Relaxed structures: R-3m KHoS2(0001) on R-3c Al2O3(0001)

4 cells of KHoS2(0001) on 3 of Al2O3(0001), with [11-20] along [10-10]; the film is strained by +2.8% and +2.8% in the plane and −2.0% along its normal. The learned potential PET-MAD placed the film on the substrate, for up to three pairs of terminations. DFT then relaxed up to 6 Å on each side of the interface, with the rest of the substrate held and the rest of the film rigid, and the same atoms of each slab alone.

The interface (48 Al, 12 Ho, 12 K, 72 O and 24 S atoms), relaxed in r2SCAN+rVV10:
168
Lattice="0 8.2256 0 -7.1236 -4.1128 0 0 0 51.2" pbc="T T F"
Al -2.374 -1.37 6.582
Al -4.748 2.742 6.582
Al 0.001 2.742 6.582
O -6.32 -2.845 6.775
O -4.053 -1.332 6.774
O -6.249 0.062 6.775
O -1.5 0.062 6.775
O -3.945 1.268 6.775
O -6.427 2.781 6.774
O -1.678 2.781 6.774
O -3.874 4.175 6.775
O -1.571 5.381 6.775
Al -2.374 1.37 7.657
Al -4.749 5.483 7.657
Al 0 5.483 7.657
Al -4.749 0 7.921
Al 0 0 7.921
Al -2.374 4.112 7.921
O -5.489 -1.463 8.921
O -3.112 0.089 8.921
O -5.646 1.371 8.922
O -0.896 1.371 8.922
O -3.115 2.649 8.921
O -5.486 4.202 8.921
O -0.737 4.202 8.921
O -3.271 5.484 8.922
O -0.74 6.762 8.921
Al -4.749 2.741 9.796
Al 0 2.741 9.796
Al -2.374 6.854 9.796
Al -4.749 -2.742 10.253
Al -2.375 1.371 10.253
Al 0 5.484 10.253
O -6.396 -2.631 11.099
O -3.829 -1.371 11.099
O -6.396 -0.111 11.099
O -1.647 -0.111 11.099
O -4.022 1.482 11.099
O -6.203 2.742 11.099
O -1.454 2.742 11.099
O -4.022 4.001 11.099
O -1.647 5.595 11.099
Al -4.749 0 11.937
Al 0 0 11.937
Al -2.374 4.113 11.937
Al -2.374 -1.371 12.419
Al -4.749 2.742 12.419
Al 0 2.742 12.419
O -5.476 -1.259 13.257
O -3.295 0 13.257
O -5.476 1.26 13.257
O -0.727 1.259 13.257
O -3.102 2.853 13.257
O -5.669 4.113 13.257
O -0.92 4.113 13.257
O -3.102 5.372 13.257
O -0.727 6.966 13.257
Al -4.749 -2.742 14.095
Al -2.374 1.371 14.095
Al 0 5.484 14.095
Al -4.749 0 14.578
Al 0 0 14.578
Al -2.374 4.113 14.578
O -6.203 -2.742 15.416
O -4.022 -1.482 15.416
O -6.396 0.111 15.416
O -1.647 0.111 15.416
O -3.829 1.371 15.416
O -6.396 2.63 15.416
O -1.647 2.631 15.416
O -4.022 4.224 15.416
O -1.454 5.484 15.416
Al -2.374 -1.371 16.254
Al -4.749 2.742 16.254
Al 0 2.742 16.254
Al -4.749 -2.742 16.737
Al -2.374 1.371 16.737
Al 0 5.484 16.737
O -5.669 -1.371 17.575
O -3.102 -0.111 17.575
O -5.476 1.482 17.575
O -0.727 1.482 17.575
O -3.295 2.742 17.575
O -5.476 4.001 17.575
O -0.727 4.001 17.575
O -3.102 5.595 17.575
O -0.92 6.855 17.575
Al -4.766 -0.027 18.428
Al -0.014 0.03 18.445
Al -2.344 4.115 18.441
Al -4.746 2.741 18.755
Al -0.004 2.744 18.912
Al -2.366 6.854 18.93
O -4.036 -1.26 19.737
O -1.439 0.008 19.749
O -1.637 5.358 19.747
O -6.389 -2.833 19.752
O -6.218 -0.007 19.755
O -4.024 1.363 19.806
O -6.29 2.805 19.818
O -1.645 2.837 19.759
O -3.909 4.059 19.803
Al -4.755 -2.704 20.782
Al -2.343 1.368 20.812
Al -0.027 5.457 20.837
Al -4.739 -0.038 21.04
Al -0.033 0.008 21.088
Al -2.358 4.131 21.071
Al -4.775 2.738 21.26
O -5.532 4.199 21.837
O -3.135 0.038 21.872
O -5.596 1.32 21.853
O -3.136 2.712 21.88
O -3.199 5.505 21.873
O -0.735 6.81 21.905
O -5.455 -1.409 21.981
O -0.869 1.333 21.961
O -0.805 4.188 21.962
Al -7.123 -1.37 22.317
Al -2.331 6.868 22.593
K -4.13 1.109 23.937
K -4.265 4.6 23.941
S -2.611 -1.285 25.07
S -6.476 -3.25 25.73
S -6.427 0.832 25.731
S -2.848 2.89 25.828
Ho -1.649 0.842 27.027
Ho -1.645 4.959 26.982
Ho -5.388 -1.22 27.096
Ho -5.279 2.891 27.149
S -4.038 0.77 28.475
S -0.518 2.892 28.52
S -4.032 5.019 28.462
S -0.555 7.003 28.503
K -6.442 -3.276 30.617
K -2.88 -1.219 30.617
K -6.442 0.837 30.617
K -2.88 2.894 30.617
S -5.255 -1.219 32.751
S -1.694 0.838 32.751
S -5.255 2.894 32.751
S -1.694 4.95 32.751
Ho -4.067 0.837 34.181
Ho -0.505 2.894 34.181
Ho -4.067 4.95 34.181
Ho -0.505 7.007 34.181
S -6.442 -3.276 35.612
S -2.88 -1.22 35.612
S -6.442 0.836 35.612
S -2.88 2.893 35.612
K -5.255 -1.219 37.746
K -1.693 0.837 37.746
K -5.255 2.894 37.746
K -1.693 4.95 37.746
S -4.09 0.838 39.86
S -0.486 2.894 39.858
S -4.09 4.95 39.86
S -0.486 7.007 39.858
Ho -6.468 -3.28 41.345
Ho -2.857 -1.222 41.282
Ho -6.468 0.832 41.345
Ho -2.857 2.891 41.282
S -1.707 0.837 42.739
S -1.707 4.95 42.739
S -5.236 -1.221 42.785
S -5.236 2.892 42.785
K -4.037 0.833 44.594
K -4.037 4.946 44.594

The strained slab of R-3m KHoS2(0001) alone (12 Ho, 12 K and 24 S atoms), relaxed in r2SCAN+rVV10:
48
Lattice="0 8.2256 0 -7.1236 -4.1128 0 0 0 34.56" pbc="T T F"
K -4.077 0.84 6.912
K -4.077 4.952 6.912
S -6.41 -3.271 8.736
S -2.874 -1.216 8.693
S -6.41 0.842 8.736
S -2.874 2.897 8.693
Ho -1.643 0.839 10.117
Ho -1.643 4.952 10.117
Ho -5.261 -1.216 10.173
Ho -5.261 2.897 10.173
S -4.028 0.84 11.579
S -0.506 2.896 11.577
S -4.028 4.953 11.579
S -0.506 7.009 11.577
K -6.421 -3.272 13.713
K -2.86 -1.215 13.713
K -6.421 0.841 13.713
K -2.86 2.898 13.713
S -5.235 -1.215 15.847
S -1.673 0.841 15.847
S -5.235 2.898 15.847
S -1.673 4.954 15.847
Ho -4.046 0.841 17.278
Ho -0.484 2.898 17.278
Ho -4.046 4.954 17.278
Ho -0.484 7.011 17.278
S -6.421 -3.272 18.708
S -2.86 -1.216 18.708
S -6.421 0.84 18.708
S -2.86 2.897 18.708
K -5.234 -1.215 20.843
K -1.672 0.841 20.843
K -5.234 2.897 20.843
K -1.672 4.954 20.843
S -4.069 0.842 22.956
S -0.465 2.898 22.954
S -4.069 4.955 22.956
S -0.465 7.011 22.954
Ho -6.447 -3.276 24.442
Ho -2.836 -1.218 24.379
Ho -6.447 0.836 24.442
Ho -2.836 2.895 24.379
S -1.686 0.841 25.835
S -1.686 4.954 25.835
S -5.215 -1.217 25.882
S -5.215 2.896 25.882
K -4.016 0.838 27.69
K -4.016 4.95 27.69
